Relaxed crystal structures

RbLi2Bi (Pmmn), relaxed in r2SCAN+rVV10:
{"group": "Pmmn", "origin": 2, "cell": {"a": 4.871, "b": 7.405, "c": 6.785}, "sites": [["Rb", "2a", 0.25, 0.25, 0.108], ["Li", "4e", 0.25, 0.0571, 0.5933], ["Bi", "2b", 0.25, 0.75, 0.3373]]}

Li2BaGe (Pmmn), relaxed in r2SCAN+rVV10:
{"group": "Pmmn", "origin": 2, "cell": {"a": 4.672, "b": 6.71, "c": 6.307}, "sites": [["Ba", "2a", 0.25, 0.25, 0.0951], ["Li", "4e", 0.25, 0.0487, 0.5892], ["Ge", "2b", 0.25, 0.75, 0.3057]]}

Li2PtGe (F-43m), relaxed in r2SCAN+rVV10:
{"group": "F-43m", "cell": {"a": 5.978}, "sites": [["Ge", "4a", 0, 0, 0], ["Pt", "4c", 0.25, 0.25, 0.25], ["Li", "4b", 0.5, 0.5, 0.5], ["Li", "4d", 0.75, 0.75, 0.75]]}

Li2PtAl (F-43m), relaxed in r2SCAN+rVV10:
{"group": "F-43m", "cell": {"a": 5.996}, "sites": [["Al", "4a", 0, 0, 0], ["Pt", "4c", 0.25, 0.25, 0.25], ["Li", "4b", 0.5, 0.5, 0.5], ["Li", "4d", 0.75, 0.75, 0.75]]}

PtAl (P213), relaxed in r2SCAN+rVV10:
{"group": "P2_13", "cell": {"a": 4.866}, "sites": [["Pt", "4a", 0.1548, 0.1548, 0.1548], ["Al", "4a", 0.8442, 0.8442, 0.8442]]}

Li2PtSn (F-43m), relaxed in r2SCAN+rVV10:
{"group": "F-43m", "cell": {"a": 6.283}, "sites": [["Sn", "4a", 0, 0, 0], ["Pt", "4c", 0.25, 0.25, 0.25], ["Li", "4b", 0.5, 0.5, 0.5], ["Li", "4d", 0.75, 0.75, 0.75]]}

Li2BaAs (Pmmn), relaxed in r2SCAN+rVV10:
{"group": "Pmmn", "origin": 2, "cell": {"a": 4.625, "b": 5.86, "c": 7.12}, "sites": [["Ba", "2a", 0.25, 0.25, 0.07], ["Li", "4e", 0.25, 0.0159, 0.6004], ["As", "2b", 0.25, 0.75, 0.3032]]}

NaLi2As (Fm-3m), relaxed in r2SCAN+rVV10:
{"group": "Fm-3m", "cell": {"a": 6.371}, "sites": [["As", "4a", 0, 0, 0], ["Na", "4b", 0.5, 0.5, 0.5], ["Li", "8c", 0.25, 0.25, 0.25]]}

Li2SrAs (P4/nmm), relaxed in r2SCAN+rVV10:
{"group": "P4/nmm", "origin": 2, "cell": {"a": 4.356, "c": 10.267}, "sites": [["Li", "2a", 0.75, 0.25, 0], ["As", "2c", 0.25, 0.25, 0.1508], ["Li", "2c", 0.25, 0.25, 0.4044], ["Sr", "2c", 0.25, 0.25, 0.7708]]}

Li2LaAs (Cmcm), relaxed in r2SCAN:
{"group": "Cmcm", "cell": {"a": 4.295, "b": 23.432, "c": 4.352}, "sites": [["La", "4c", 0, 0.1868, 0.25], ["As", "4c", 0, 0.3152, 0.25], ["Li", "4c", 0, 0.0353, 0.25], ["Li", "4c", 0, 0.424, 0.25]]}

Li2PtAu (Fm-3m), relaxed in r2SCAN+rVV10:
{"group": "Fm-3m", "cell": {"a": 5.938}, "sites": [["Pt", "4a", 0, 0, 0], ["Au", "4b", 0.5, 0.5, 0.5], ["Li", "8c", 0.25, 0.25, 0.25]]}

Li2PtGa (F-43m), relaxed in r2SCAN+rVV10:
{"group": "F-43m", "cell": {"a": 5.991}, "sites": [["Ga", "4a", 0, 0, 0], ["Pt", "4c", 0.25, 0.25, 0.25], ["Li", "4b", 0.5, 0.5, 0.5], ["Li", "4d", 0.75, 0.75, 0.75]]}

Li2BaSb (P4/nmm), relaxed in r2SCAN:
{"group": "P4/nmm", "origin": 2, "cell": {"a": 4.833, "c": 10.907}, "sites": [["Li", "2a", 0.75, 0.25, 0], ["Sb", "2c", 0.25, 0.25, 0.1464], ["Li", "2c", 0.25, 0.25, 0.4037], ["Ba", "2c", 0.25, 0.25, 0.7684]]}

NaLi2As (Fm-3m), relaxed in r2SCAN:
{"group": "Fm-3m", "cell": {"a": 6.393}, "sites": [["As", "4a", 0, 0, 0], ["Na", "4b", 0.5, 0.5, 0.5], ["Li", "8c", 0.25, 0.25, 0.25]]}

NaLi2As (P-3m1), relaxed in r2SCAN+rVV10:
{"group": "P-3m1", "cell": {"a": 4.492, "c": 8.461}, "sites": [["As", "2d", "1/3", "2/3", 0.2271], ["Li", "2c", 0, 0, 0.2104], ["Li", "2d", "1/3", "2/3", 0.9218], ["Na", "2d", "1/3", "2/3", 0.5928]]}

NaLi2As (Pnma), relaxed in r2SCAN+rVV10:
{"group": "Pnma", "cell": {"a": 8.417, "b": 4.404, "c": 8.149}, "sites": [["As", "4c", 0.2309, 0.25, 0.5586], ["Li", "4c", 0.223, 0.25, 0.2362], ["Li", "4c", 0.9154, 0.25, 0.5339], ["Na", "4c", 0.5772, 0.25, 0.6178]]}

NaLi2As (P63mc), relaxed in r2SCAN+rVV10:
{"group": "P6_3mc", "cell": {"a": 4.499, "c": 8.563}, "sites": [["Na", "2b", "1/3", "2/3", 0], ["Li", "2a", 0, 0, 0.1802], ["Li", "2b", "1/3", "2/3", 0.3247], ["As", "2b", "1/3", "2/3", 0.6691]]}
